Relaxed point defects in NdO2 (C2/m)

Each is one defect in a periodic cell, named by the atoms that it adds and removes. Nearby atoms may have rearranged, and its site needn't be the most stable one. Unless it was free, the lattice is the bulk crystal's, which may come from another functional.

One interstitial O atom (Nd18O37, charge -3, atomic moments summing to 0.9 μB), loosely relaxed in r2SCAN:
55
Lattice="5.8257 4.0337 6.4521 4.2565 -6.0506 -6.4569 4.2565 6.0506 -6.4569" pbc="T T T"
O 8.672 2.017 -10.15
O 7.465 -2.032 -9.221
O 7.497 2.012 -9.202
Nd 6.516 -0.013 -7.986
Nd 9.863 1.98 -7.972
Nd 6.517 4.186 -7.861
O 5.386 -2.003 -7.411
O 8.799 -0.017 -7.389
O 5.414 1.998 -7.386
O 8.832 3.907 -7.433
O 6.59 0.002 -5.658
O 6.394 -3.919 -5.474
O 9.828 2.019 -5.549
O 6.401 3.92 -5.457
O 13.164 4.016 -5.512
Nd 8.704 4.158 -5.063
Nd 5.391 -1.933 -4.983
Nd 8.786 -0.007 -4.975
Nd 5.389 1.939 -4.959
Nd 5.511 6.049 -5.039
Nd 12.106 2.028 -4.947
O 4.663 -0.004 -3.842
O 7.751 -2.021 -3.735
O 11.099 0.027 -3.669
O 7.777 2.019 -3.718
O 4.401 4.026 -3.684
O 11.133 4.017 -3.692
O 7.759 6.049 -3.618
O 6.579 -2.057 -2.788
O 9.904 0.003 -2.764
O 6.609 2.051 -2.77
O 9.921 4.042 -2.811
O 2.945 0.011 -2.691
O 6.571 6.043 -2.723
Nd 8.816 -2.005 -1.503
Nd 5.348 0.004 -1.493
Nd 8.932 2.004 -1.512
Nd 5.645 4.051 -1.502
Nd 9.003 6.05 -1.48
Nd 2.257 1.871 -1.404
O 4.569 2.146 -0.974
O 0.88 0.001 -0.907
O 7.807 0.018 -0.936
O 7.915 4.041 -0.924
O 7.868 8.037 -0.901
O 3.356 -0.002 0.041
O 8.936 2.029 0.892
O 5.605 4.025 0.923
O 8.922 6.056 0.919
O 5.75 0.002 1.013
Nd 4.443 1.897 1.402
Nd 7.921 0.005 1.505
Nd 7.892 4.02 1.567
O 6.882 2.002 2.814
O 5.639 1.997 3.647

Nd in place of one O atom (Nd19O35, charge +1), loosely relaxed in r2SCAN:
54
Lattice="5.8257 4.0337 6.4521 4.2565 -6.0506 -6.4569 4.2565 6.0506 -6.4569" pbc="T T T"
O 8.623 2.006 -10.193
O 7.468 1.976 -9.241
O 7.196 -2.068 -8.94
Nd 10.036 1.819 -8.157
Nd 6.63 4.073 -8.02
Nd 6.442 -0.043 -7.94
O 9.003 3.933 -7.676
O 8.718 -0.01 -7.399
O 5.491 2.13 -7.318
O 5.205 -1.936 -7.215
O 10.048 1.788 -5.671
O 6.998 4.162 -5.675
O 6.369 -3.956 -5.578
O 6.487 0.02 -5.528
Nd 9.251 3.844 -5.457
O 13.1 4.047 -5.502
Nd 5.273 6.16 -5.108
Nd 8.762 -0.049 -4.98
Nd 5.446 2.032 -4.988
Nd 5.326 -1.957 -4.904
Nd 12.238 1.97 -4.773
O 5.166 4.186 -3.827
O 7.8 -2.027 -3.749
O 4.425 0.084 -3.71
O 7.821 2.002 -3.711
O 11.027 4.055 -3.696
Nd 7.304 4.378 -3.306
O 7.21 6.59 -3.235
O 3.204 0.032 -2.85
O 9.789 4.161 -2.864
O 6.651 -2.035 -2.784
O 6.657 2.013 -2.763
O 9.889 0.038 -2.731
Nd 5.624 0.038 -1.57
Nd 8.899 -2.02 -1.521
Nd 2.065 2.062 -1.489
Nd 8.91 2.008 -1.395
Nd 4.995 3.874 -1.41
Nd 9.085 6.234 -1.352
O 7.718 4.181 -1.027
O 1.085 -0.08 -0.942
O 7.868 0.02 -0.889
O 4.327 1.833 -0.847
O 7.961 8.1 -0.827
O 5.58 -0.014 0.866
O 5.453 3.933 0.922
O 8.823 2.095 0.961
O 9.01 6.059 0.971
Nd 7.824 0.052 1.523
Nd 7.728 4.064 1.466
Nd 4.349 1.923 1.579
O 6.852 2.031 2.777
O 6.774 5.987 2.763
O 5.666 2.003 3.68

Nd in place of one O atom (Nd19O35, charge +3), loosely relaxed in r2SCAN:
54
Lattice="5.8257 4.0337 6.4521 4.2565 -6.0506 -6.4569 4.2565 6.0506 -6.4569" pbc="T T T"
O 8.634 2.031 -10.224
O 7.487 1.983 -9.272
Nd 9.992 1.867 -8.155
Nd 6.544 0.045 -7.965
Nd 6.563 4.06 -8.014
O 8.893 3.947 -7.593
O 5.459 -1.959 -7.438
O 8.79 -0.055 -7.366
O 5.5 2.077 -7.339
O 9.968 1.856 -5.694
O 6.373 -3.989 -5.618
O 6.502 0.033 -5.564
O 6.691 4.13 -5.482
O 13.077 4.072 -5.545
Nd 9.127 3.87 -5.39
Nd 5.241 6.2 -5.13
Nd 5.406 -1.969 -4.97
Nd 5.399 1.961 -5.002
Nd 12.151 1.998 -4.956
Nd 8.754 -0.006 -4.924
O 7.749 -2.033 -3.735
O 4.413 0.039 -3.725
O 7.788 2.023 -3.658
O 10.939 4.032 -3.662
O 4.66 4.159 -3.632
Nd 7.185 4.359 -3.244
O 7.172 6.551 -3.246
O 9.686 4.162 -2.853
O 6.597 -2.028 -2.779
O 3.235 0.017 -2.81
O 9.95 0.039 -2.757
O 6.564 2.043 -2.793
O 3.419 4.049 -2.796
Nd 5.627 0.009 -1.562
Nd 8.906 -1.994 -1.549
Nd 2.178 1.981 -1.527
Nd 9.035 2 -1.449
Nd 9.087 6.212 -1.374
Nd 5.248 3.847 -1.09
O 1.115 -0.023 -0.96
O 7.683 4.147 -0.988
O 7.886 0.057 -0.948
O 7.944 8.097 -0.872
O 4.384 1.854 -0.793
O 5.564 -0.043 0.869
O 8.935 2.091 0.873
O 8.982 6.058 0.937
O 5.48 3.935 1.105
Nd 7.826 0.075 1.472
Nd 7.819 4.035 1.52
Nd 4.335 1.868 1.643
O 6.885 2.006 2.782
O 6.849 6.072 2.75
O 5.711 2.003 3.698

Nd in place of one O atom (Nd19O35, charge +5), loosely relaxed in r2SCAN:
54
Lattice="5.8257 4.0337 6.4521 4.2565 -6.0506 -6.4569 4.2565 6.0506 -6.4569" pbc="T T T"
Nd 8.06 -0.005 -9.869
O 8.43 2.298 -9.939
O 7.462 -2.029 -9.017
O 7.526 1.939 -8.793
Nd 10.028 2.271 -8.009
Nd 6.535 4 -8.034
Nd 6.048 -0.016 -7.704
O 8.82 4.063 -7.367
O 5.334 -2.061 -7.271
O 5.328 2.041 -7.278
O 9.78 1.85 -5.72
O 6.572 -3.96 -5.583
O 6.592 3.945 -5.62
O 6.525 -0.02 -5.504
O 13.435 4.028 -5.486
Nd 5.912 6.036 -5.349
Nd 12.006 1.85 -5.046
Nd 8.808 3.923 -4.998
Nd 5.352 -2.014 -4.914
Nd 5.398 2.003 -4.912
Nd 8.75 -0.022 -4.726
O 11.325 4.016 -3.753
O 4.424 0.006 -3.727
O 7.812 2.046 -3.673
O 7.827 -2.036 -3.64
O 4.322 3.786 -3.528
O 7.41 6.032 -3.428
O 10.119 4.038 -2.855
O 6.644 -1.929 -2.763
O 3.271 0.01 -2.777
O 9.985 0.002 -2.697
O 6.664 1.93 -2.742
O 6.079 6.071 -2.741
Nd 9.049 -2.003 -1.484
Nd 5.552 0.008 -1.502
Nd 2.314 2.053 -1.525
Nd 5.848 3.833 -1.527
Nd 8.973 6.11 -1.487
Nd 8.944 1.923 -1.448
O 1.276 -0.001 -1.061
O 8.035 4.019 -0.953
O 4.594 2.038 -0.914
O 7.937 8.129 -0.88
O 7.838 -0.063 -0.841
O 5.579 4.207 0.75
O 8.895 2.006 0.928
O 8.93 6.053 0.903
O 5.408 0.016 0.998
Nd 7.669 0.131 1.417
Nd 4.564 2.168 1.471
Nd 7.903 4.048 1.5
O 6.854 2.063 2.715
O 6.85 6.048 2.782
O 5.712 2.002 3.675

Nd in place of one O atom (Nd19O35, charge -1), loosely relaxed in r2SCAN:
54
Lattice="5.8257 4.0337 6.4521 4.2565 -6.0506 -6.4569 4.2565 6.0506 -6.4569" pbc="T T T"
O 8.587 1.987 -10.15
O 7.426 1.969 -9.199
O 7.209 -2.084 -8.916
Nd 10.104 1.778 -8.168
Nd 6.459 -0.062 -7.925
Nd 6.661 4.105 -7.919
O 9.007 3.872 -7.703
O 8.74 -0.016 -7.437
O 5.13 -1.929 -7.229
O 5.544 2.143 -7.195
O 10.278 1.733 -5.785
O 7.206 4.799 -5.711
O 6.288 -3.924 -5.522
O 6.494 -0.11 -5.547
Nd 9.365 3.792 -5.489
O 13.087 4.04 -5.51
Nd 5.304 6.143 -5.113
Nd 8.776 0.098 -5.041
Nd 5.283 -1.975 -4.884
Nd 5.482 1.842 -4.825
Nd 12.373 1.947 -4.776
O 7.882 2.279 -4.574
O 5.111 4.081 -4.003
O 7.824 -2.018 -3.762
O 10.989 -0.04 -3.681
O 11.047 4.02 -3.671
O 4.407 -0.001 -3.65
Nd 7.272 4.182 -3.39
O 7.192 6.504 -3.204
O 9.791 4.131 -2.858
O 6.66 -2.034 -2.797
O 3.168 0.045 -2.828
O 9.818 0.102 -2.754
O 6.405 2.112 -2.384
Nd 8.884 -2.014 -1.546
Nd 5.577 0.133 -1.48
Nd 1.978 2.115 -1.453
Nd 8.774 2.021 -1.401
Nd 5.022 3.762 -1.372
Nd 9.125 6.161 -1.346
O 1.035 -0.031 -0.98
O 7.745 4.215 -1.015
O 7.855 -0.002 -0.865
O 8.082 8.071 -0.895
O 4.153 1.817 -0.718
O 5.647 0.043 0.929
O 8.787 2.095 0.938
O 5.441 3.899 0.93
O 9.007 5.985 0.996
Nd 7.68 4.053 1.464
Nd 7.841 0.048 1.556
Nd 4.282 1.855 1.632
O 6.919 2.041 2.828
O 5.701 1.97 3.688

Nd in place of one O atom (Nd19O35, charge +2, atomic moments summing to 0.9 μB), loosely relaxed in r2SCAN:
54
Lattice="5.8257 4.0337 6.4521 4.2565 -6.0506 -6.4569 4.2565 6.0506 -6.4569" pbc="T T T"
O 8.63 2.021 -10.208
O 7.479 1.98 -9.256
O 7.323 -2.044 -9.025
Nd 10.02 1.841 -8.151
Nd 6.602 4.061 -8.014
Nd 6.506 0.028 -7.94
O 8.953 3.934 -7.633
O 8.757 -0.028 -7.374
O 5.347 -1.949 -7.344
O 5.491 2.112 -7.317
O 10.019 1.822 -5.681
O 6.37 -3.98 -5.602
O 6.876 4.163 -5.599
O 6.487 0.038 -5.538
O 13.08 4.059 -5.529
Nd 9.209 3.857 -5.42
Nd 5.239 6.169 -5.107
Nd 8.759 -0.023 -4.954
Nd 5.403 2.017 -4.979
Nd 5.372 -1.961 -4.95
Nd 12.198 1.978 -4.862
O 7.768 -2.032 -3.747
O 4.419 0.06 -3.715
O 7.815 2.023 -3.701
O 10.988 4.051 -3.668
O 4.954 4.18 -3.743
Nd 7.215 4.37 -3.295
O 7.199 6.574 -3.236
O 9.735 4.168 -2.855
O 6.619 -2.034 -2.787
O 3.217 0.023 -2.829
O 6.631 2.016 -2.779
O 9.917 0.033 -2.742
Nd 5.63 0.013 -1.561
Nd 8.898 -2.011 -1.54
Nd 2.127 1.995 -1.514
Nd 8.972 2.011 -1.436
Nd 9.079 6.217 -1.37
Nd 5.133 3.863 -1.245
O 7.672 4.162 -1.022
O 1.094 -0.06 -0.946
O 7.883 0.039 -0.924
O 4.358 1.844 -0.818
O 7.959 8.097 -0.845
O 5.581 -0.024 0.867
O 8.891 2.096 0.902
O 8.986 6.053 0.949
O 5.462 3.93 1.013
Nd 7.83 0.068 1.493
Nd 7.774 4.05 1.485
Nd 4.343 1.885 1.619
O 6.874 2.019 2.776
O 6.808 6.022 2.756
O 5.696 2.003 3.688

Nd in place of one O atom (Nd19O35, charge -2, atomic moments summing to 0.9 μB), loosely relaxed in r2SCAN:
54
Lattice="5.8257 4.0337 6.4521 4.2565 -6.0506 -6.4569 4.2565 6.0506 -6.4569" pbc="T T T"
O 8.62 2.009 -10.148
O 7.475 2.016 -9.179
O 7.274 -2.11 -8.9
Nd 10.089 1.81 -8.113
Nd 6.445 -0.077 -8.008
Nd 6.705 4.081 -7.834
O 9.037 3.883 -7.588
O 8.738 -0.014 -7.429
O 5.121 -1.918 -7.269
O 5.519 2.119 -7.217
O 10.307 1.736 -5.744
O 7.292 4.941 -5.652
O 6.297 -3.89 -5.561
O 6.489 -0.124 -5.576
O 13.184 4.08 -5.649
Nd 9.468 3.799 -5.317
Nd 5.33 6.188 -5.146
Nd 8.757 0.136 -5.048
Nd 5.3 -1.967 -4.907
Nd 5.428 1.791 -4.833
Nd 12.484 1.98 -4.795
O 7.812 2.309 -4.669
O 5.002 4.057 -4.213
O 7.775 -2.031 -3.764
O 11.394 3.981 -3.836
O 10.993 -0.037 -3.685
O 4.409 -0.049 -3.621
Nd 7.164 4.188 -3.419
O 7.129 6.516 -3.177
O 6.631 -2.032 -2.775
O 3.175 0.015 -2.79
O 9.811 0.118 -2.769
O 9.462 4.121 -2.771
O 6.348 2.109 -2.444
Nd 8.916 -2.019 -1.583
Nd 5.589 0.099 -1.451
Nd 1.993 2.126 -1.477
Nd 8.763 2.094 -1.412
Nd 9.085 6.102 -1.354
Nd 5.06 3.762 -1.269
O 1.081 -0.041 -1.021
O 7.872 0.02 -0.904
O 7.53 4.214 -0.925
O 8.086 8.07 -0.907
O 4.17 1.796 -0.696
O 5.715 0.067 0.938
O 8.805 2.132 0.928
O 5.374 3.873 1.013
O 8.978 5.908 0.984
Nd 7.897 0.043 1.546
Nd 7.632 4.035 1.511
Nd 4.257 1.789 1.647
O 6.95 2.01 2.889
O 5.685 1.94 3.681

O in place of one Nd atom (Nd17O37, charge +1, atomic moments summing to 1.7 μB), loosely relaxed in r2SCAN:
54
Lattice="5.8257 4.0337 6.4521 4.2565 -6.0506 -6.4569 4.2565 6.0506 -6.4569" pbc="T T T"
O 8.558 2.209 -10.08
O 7.423 1.938 -9.161
O 7.438 -2.062 -9.144
Nd 6.612 3.905 -8.177
Nd 9.825 1.966 -7.981
Nd 6.509 -0.011 -7.901
O 5.391 -1.988 -7.39
O 8.775 -0.019 -7.334
O 8.766 3.991 -7.343
O 5.511 2.068 -7.245
O 12.866 3.981 -5.682
O 6.358 4.339 -5.682
O 5.749 5.589 -5.741
O 6.611 -3.866 -5.637
O 6.451 -0.016 -5.485
O 9.845 2.005 -5.548
Nd 5.396 -2.071 -4.967
Nd 12.131 1.994 -4.968
Nd 8.915 4.034 -4.964
Nd 8.772 -0.014 -4.938
Nd 5.36 1.944 -4.879
O 7.732 2.122 -3.777
O 7.754 -2.016 -3.689
O 11.089 4.025 -3.682
O 4.347 -0.006 -3.643
O 4.301 3.882 -3.608
O 7.733 6.014 -3.62
O 6.599 5.992 -2.9
O 6.613 2.039 -2.782
O 6.608 -2.034 -2.727
O 9.998 -0.116 -2.676
O 3.169 0.019 -2.715
O 9.953 4.086 -2.706
Nd 8.823 -2.056 -1.471
Nd 5.607 -0.017 -1.471
Nd 8.953 2.031 -1.496
Nd 5.584 4.034 -1.493
Nd 2.277 2.078 -1.443
Nd 9.086 6.05 -1.403
O 7.871 0.028 -0.971
O 7.864 4.093 -0.952
O 7.84 7.941 -0.988
O 4.579 2.008 -0.946
O 1.216 -0.163 -0.625
O 5.599 -0.011 0.92
O 8.927 2.047 0.859
O 5.576 4.028 0.909
O 8.981 6.015 0.914
Nd 7.934 -0.039 1.442
Nd 4.506 2.03 1.463
Nd 7.842 4.033 1.456
O 6.894 2.01 2.711
O 6.856 6.02 2.778
O 5.782 2.048 3.72

O in place of one Nd atom (Nd17O37, charge +3), loosely relaxed in r2SCAN:
54
Lattice="5.8257 4.0337 6.4521 4.2565 -6.0506 -6.4569 4.2565 6.0506 -6.4569" pbc="T T T"
O 8.617 2.142 -10.103
O 7.488 1.939 -9.261
O 7.436 -2.068 -9.174
Nd 6.596 3.926 -8.158
Nd 9.861 1.942 -7.961
Nd 6.502 -0.014 -7.916
O 5.396 -1.995 -7.396
O 8.761 3.976 -7.381
O 8.763 -0.031 -7.348
O 5.536 2.058 -7.276
O 12.889 3.986 -5.66
O 6.345 4.327 -5.678
O 5.784 5.605 -5.729
O 6.598 -3.853 -5.553
O 6.428 -0.01 -5.503
O 9.825 1.994 -5.545
Nd 5.349 -2.027 -4.997
Nd 8.733 -0.01 -4.957
Nd 12.101 2.001 -4.985
Nd 8.842 4.033 -5.001
Nd 5.36 1.968 -4.899
O 7.712 2.118 -3.769
O 7.737 -2.012 -3.668
O 4.337 0 -3.651
O 11.075 4.03 -3.668
O 4.296 3.908 -3.575
O 7.742 6.002 -3.621
O 6.603 -2.043 -2.77
O 6.596 2.05 -2.791
O 6.637 5.964 -2.847
O 9.993 -0.104 -2.713
O 3.18 0.024 -2.71
O 9.94 4.087 -2.747
Nd 5.587 -0.008 -1.485
Nd 8.94 2.021 -1.523
Nd 5.627 4.034 -1.459
Nd 8.885 -2.057 -1.43
Nd 2.276 2.041 -1.385
Nd 9.08 6.056 -1.418
O 7.863 0.013 -0.99
O 7.862 7.967 -0.969
O 4.561 2.024 -0.917
O 7.902 4.084 -0.934
O 1.241 -0.153 -0.629
O 5.577 -0.025 0.912
O 8.911 2.031 0.862
O 5.587 4.044 0.937
O 8.982 6.041 0.917
Nd 7.881 -0.033 1.414
Nd 4.536 2.018 1.492
Nd 7.859 4.039 1.482
O 6.888 1.996 2.725
O 6.864 6.037 2.826
O 5.783 2.054 3.723

O in place of one Nd atom (Nd17O37, charge -1), loosely relaxed in r2SCAN:
54
Lattice="5.8257 4.0337 6.4521 4.2565 -6.0506 -6.4569 4.2565 6.0506 -6.4569" pbc="T T T"
O 8.553 2.265 -10.057
O 7.416 1.937 -9.165
O 7.404 -2.058 -9.119
Nd 6.578 3.902 -8.112
Nd 9.872 1.934 -7.999
Nd 6.479 -0.019 -7.916
O 5.361 -1.988 -7.39
O 8.772 4 -7.368
O 8.747 -0.01 -7.322
O 5.438 2.021 -7.314
O 6.123 5.624 -5.842
O 6.358 4.174 -5.69
O 6.597 -3.797 -5.64
O 12.924 4.017 -5.624
O 6.438 0.008 -5.493
O 9.832 2.009 -5.54
Nd 5.388 -2.039 -4.963
Nd 8.812 4.081 -4.975
Nd 8.752 -0.007 -4.942
Nd 5.307 2.008 -4.931
Nd 12.137 2.028 -4.944
O 7.74 2.094 -3.776
O 4.351 0.017 -3.667
O 11.082 4.036 -3.683
O 7.786 -2.001 -3.649
O 4.284 3.819 -3.608
O 7.842 6.032 -3.636
O 6.591 2.025 -2.812
O 6.607 -2.032 -2.723
O 9.992 -0.104 -2.685
O 3.179 -0.001 -2.728
O 9.929 4.033 -2.726
O 6.698 6.023 -2.681
Nd 5.605 -0.015 -1.487
Nd 8.948 2.02 -1.51
Nd 5.59 4.073 -1.543
Nd 8.941 6.029 -1.493
Nd 8.903 -2.053 -1.413
Nd 2.27 2.058 -1.43
O 7.877 0.019 -0.961
O 4.569 1.997 -0.949
O 7.86 4.005 -0.916
O 7.88 8.023 -0.927
O 1.244 -0.181 -0.712
O 5.609 -0.009 0.895
O 8.921 2.026 0.867
O 5.559 4.036 0.908
O 8.913 6.009 0.902
Nd 7.913 -0.035 1.469
Nd 4.462 1.997 1.483
Nd 7.822 4.016 1.459
O 6.885 2.006 2.73
O 6.855 6.018 2.773
O 5.757 2.063 3.719

O in place of one Nd atom (Nd17O37, charge -3), loosely relaxed in r2SCAN:
54
Lattice="5.8257 4.0337 6.4521 4.2565 -6.0506 -6.4569 4.2565 6.0506 -6.4569" pbc="T T T"
O 8.568 2.195 -10.029
O 7.405 -2.059 -9.078
O 7.419 2.055 -9.084
Nd 9.867 1.974 -7.963
Nd 6.487 0.006 -7.889
Nd 6.496 4.007 -7.862
O 8.816 4.048 -7.377
O 5.361 -1.977 -7.32
O 8.763 -0.002 -7.318
O 5.364 1.974 -7.334
O 6.604 -3.79 -5.567
O 6.618 3.783 -5.587
O 12.878 4.037 -5.559
O 6.503 0.007 -5.507
O 9.835 2.021 -5.536
Nd 5.401 -2.019 -4.907
Nd 8.77 0.024 -4.91
Nd 5.38 2.033 -4.924
Nd 12.134 2.03 -4.909
Nd 8.733 4.043 -4.939
O 4.58 0.004 -3.662
O 11.062 0.104 -3.661
O 7.817 -1.976 -3.618
O 7.789 2 -3.623
O 4.295 3.855 -3.569
O 11.093 4.022 -3.603
O 7.813 6.016 -3.581
O 3.358 0.006 -2.801
O 6.64 -2.024 -2.687
O 9.905 0.135 -2.714
O 6.598 2.045 -2.714
O 9.908 4.011 -2.685
O 6.665 6.022 -2.629
Nd 5.581 4.064 -1.504
Nd 8.93 -2.02 -1.389
Nd 5.633 0.008 -1.446
Nd 2.241 2.038 -1.392
Nd 8.931 2.054 -1.424
Nd 8.916 6.014 -1.446
O 7.894 0.047 -0.878
O 4.552 2.003 -0.891
O 7.879 8.039 -0.88
O 7.823 4.014 -0.807
O 1.123 0.001 -0.557
O 5.585 -0.012 0.934
O 8.92 2.06 0.979
O 5.555 4.038 0.973
O 8.896 6.003 0.975
Nd 7.883 -0.014 1.563
Nd 4.457 1.975 1.552
Nd 7.797 4.028 1.621
O 6.807 1.917 2.803
O 5.64 1.901 3.739
O 6.973 4.039 4.4

O in place of one Nd atom (Nd17O37, charge -5), loosely relaxed in r2SCAN:
54
Lattice="5.8257 4.0337 6.4521 4.2565 -6.0506 -6.4569 4.2565 6.0506 -6.4569" pbc="T T T"
O 8.586 2.203 -9.993
O 7.415 -2.126 -9.105
O 7.406 2.007 -9.127
Nd 9.958 1.965 -7.98
Nd 6.535 0.007 -7.944
Nd 6.514 3.949 -7.881
O 5.435 -1.847 -7.416
O 8.809 -0.031 -7.359
O 8.825 3.963 -7.365
O 5.374 1.929 -7.345
O 6.624 3.758 -5.579
O 6.785 -3.742 -5.494
O 6.513 -0.042 -5.516
O 9.847 1.956 -5.545
O 12.915 3.912 -5.51
Nd 5.297 -2.156 -5.034
Nd 5.397 1.972 -4.951
Nd 8.745 -0.053 -4.938
Nd 12.139 1.951 -4.917
Nd 8.776 4 -4.939
O 4.455 -0.057 -3.729
O 7.818 1.931 -3.63
O 4.313 3.782 -3.591
O 11.105 3.973 -3.634
O 7.841 5.998 -3.628
O 7.921 -1.982 -3.49
O 6.58 -2.085 -2.838
O 3.268 -0.056 -2.786
O 9.969 0.026 -2.828
O 6.587 1.999 -2.781
O 9.904 3.966 -2.723
O 6.692 5.997 -2.672
Nd 5.532 -0.045 -1.506
Nd 5.596 3.988 -1.524
Nd 8.942 5.981 -1.486
Nd 9.001 1.872 -1.39
Nd 9.129 -1.91 -1.285
O 1.285 -0.121 -1.265
Nd 2.072 1.996 -1.251
O 7.685 -0.022 -1.022
O 4.576 1.97 -0.897
O 7.848 3.978 -0.888
O 7.926 8.014 -0.903
O 10.05 0.08 -0.067
O 5.613 -0.073 0.927
O 5.588 4.025 0.923
O 8.948 5.989 0.908
O 8.814 2.137 0.975
Nd 8.064 -0.048 1.417
Nd 4.596 1.96 1.552
Nd 7.825 4.05 1.56
O 6.891 6.039 2.733
O 6.889 1.954 2.793
O 5.723 1.923 3.747

O in place of one Nd atom (Nd17O37, charge -2, atomic moments summing to 0.9 μB), loosely relaxed in r2SCAN:
54
Lattice="5.8257 4.0337 6.4521 4.2565 -6.0506 -6.4569 4.2565 6.0506 -6.4569" pbc="T T T"
O 8.557 2.179 -10.075
O 7.392 -2.063 -9.131
O 7.403 2.065 -9.132
Nd 9.846 1.98 -7.998
Nd 6.483 4.081 -7.964
Nd 6.475 0.013 -7.919
O 5.352 -1.967 -7.377
O 8.743 0 -7.352
O 8.789 4.019 -7.381
O 5.403 2.05 -7.274
O 6.791 5.348 -5.651
O 6.562 -3.833 -5.626
O 9.833 2.016 -5.56
O 12.919 4.016 -5.642
O 6.47 0.004 -5.52
O 6.469 3.978 -5.481
Nd 5.383 -2.042 -4.969
Nd 8.748 0.012 -4.953
Nd 8.839 4.072 -4.975
Nd 5.323 1.961 -4.892
Nd 12.139 2.034 -4.948
O 7.77 -2 -3.674
O 4.463 -0.003 -3.689
O 11.065 0.021 -3.714
O 7.764 2.064 -3.72
O 11.093 4.037 -3.667
O 4.286 3.845 -3.616
O 7.744 6.015 -3.591
O 6.582 -2.027 -2.756
O 3.253 0.005 -2.806
O 9.893 0.072 -2.78
O 6.595 2.037 -2.779
O 9.93 4.07 -2.718
O 6.64 6.019 -2.698
Nd 8.945 -2.029 -1.469
Nd 5.619 -0.016 -1.463
Nd 8.934 2.045 -1.483
Nd 5.544 4.045 -1.528
O 1.105 -0.012 -1.381
Nd 2.196 2.001 -1.44
Nd 8.96 6.029 -1.437
O 7.883 0.049 -0.948
O 4.54 1.978 -0.947
O 7.819 4.035 -0.885
O 7.87 7.999 -0.93
O 5.637 -0.004 0.919
O 8.913 2.051 0.91
O 5.518 4.021 0.92
O 8.908 5.985 0.937
Nd 7.931 -0.022 1.495
Nd 4.434 1.969 1.469
Nd 7.766 3.998 1.531
O 6.85 1.972 2.78
O 5.644 1.913 3.664

O in place of one Nd atom (Nd17O37, charge -4, atomic moments summing to 0.9 μB), loosely relaxed in r2SCAN:
54
Lattice="5.8257 4.0337 6.4521 4.2565 -6.0506 -6.4569 4.2565 6.0506 -6.4569" pbc="T T T"
O 8.584 2.167 -10.026
O 7.421 -2.119 -9.116
O 7.43 2.016 -9.106
Nd 9.929 1.957 -7.99
Nd 6.532 0.001 -7.929
Nd 6.533 3.966 -7.876
O 5.427 -1.891 -7.396
O 8.803 -0.033 -7.35
O 8.852 3.993 -7.377
O 5.376 1.939 -7.344
O 4.244 -4.093 -6.434
O 6.626 3.776 -5.586
O 6.675 -3.838 -5.532
O 6.509 -0.041 -5.506
O 9.843 1.958 -5.548
O 12.847 3.919 -5.546
Nd 5.333 -2.112 -4.998
Nd 5.402 1.99 -4.951
Nd 8.775 4.011 -4.958
Nd 8.755 -0.044 -4.938
Nd 12.136 1.952 -4.924
O 4.477 -0.042 -3.699
O 7.889 -2.009 -3.559
O 7.824 1.954 -3.634
O 4.316 3.802 -3.605
O 11.109 3.985 -3.628
O 7.84 5.996 -3.629
O 6.605 -2.055 -2.787
O 3.284 -0.04 -2.774
O 9.956 0.04 -2.781
O 6.606 2 -2.762
O 9.913 3.992 -2.718
O 6.685 5.993 -2.682
Nd 5.599 -0.032 -1.488
Nd 5.588 4.008 -1.529
Nd 8.938 5.991 -1.481
Nd 8.998 1.994 -1.43
Nd 9.091 -1.99 -1.324
O 1.257 -0.109 -1.282
Nd 2.14 1.981 -1.34
O 7.827 0.033 -0.97
O 4.556 1.962 -0.908
O 7.844 3.981 -0.887
O 7.911 8.001 -0.918
O 5.632 -0.049 0.916
O 5.571 4.012 0.929
O 8.938 5.972 0.923
O 8.865 2.114 0.952
Nd 8.02 -0.059 1.484
Nd 4.541 1.952 1.535
Nd 7.816 4.02 1.561
O 6.88 1.946 2.792
O 6.864 6.028 2.752
O 5.703 1.926 3.726

F in place of one O atom (FNd18O35, charge +1), loosely relaxed in r2SCAN:
54
Lattice="5.8257 4.0337 6.4521 4.2565 -6.0506 -6.4569 4.2565 6.0506 -6.4569" pbc="T T T"
O 8.658 2.014 -10.144
O 7.503 -1.966 -9.196
O 7.5 1.968 -9.19
Nd 6.382 0.002 -7.992
Nd 9.899 2.103 -7.997
Nd 6.488 4.036 -7.959
O 5.401 -2.013 -7.374
F 8.77 -0.002 -7.426
O 5.387 2.013 -7.384
O 8.772 4.039 -7.378
O 6.528 0.007 -5.597
O 9.798 1.969 -5.607
O 6.475 -4.02 -5.548
O 6.469 4.029 -5.55
O 13.191 4.03 -5.535
Nd 5.393 -2.004 -4.972
Nd 5.389 2.012 -4.982
Nd 12.108 2.009 -4.973
Nd 8.745 4.033 -4.978
Nd 5.396 6.059 -4.975
Nd 8.759 0.005 -4.872
O 7.764 -2.01 -3.676
O 4.407 0.009 -3.708
O 7.761 2.024 -3.684
O 4.403 4.04 -3.694
O 11.093 4.016 -3.742
O 7.714 6.05 -3.679
O 6.583 -1.995 -2.76
O 3.232 0.007 -2.777
O 9.943 0.004 -2.751
O 6.584 2.002 -2.764
O 9.956 4.028 -2.762
O 6.549 6.054 -2.733
Nd 8.981 -2.003 -1.474
Nd 5.587 -0.003 -1.487
Nd 2.254 2.023 -1.494
Nd 8.952 2.003 -1.475
Nd 5.647 3.952 -1.544
Nd 8.936 6.061 -1.51
O 1.174 0.01 -0.915
O 7.865 -0.002 -0.903
O 4.533 2.018 -0.915
O 7.879 4.023 -0.928
O 7.881 8.089 -0.921
O 5.545 4.089 0.85
O 5.554 0.01 0.926
O 8.933 2.027 0.921
O 8.929 6.058 0.9
Nd 7.85 0.009 1.494
Nd 4.487 2.032 1.496
Nd 7.851 4.048 1.483
O 6.855 2.037 2.748
O 6.856 6.06 2.768
O 5.686 2.029 3.687
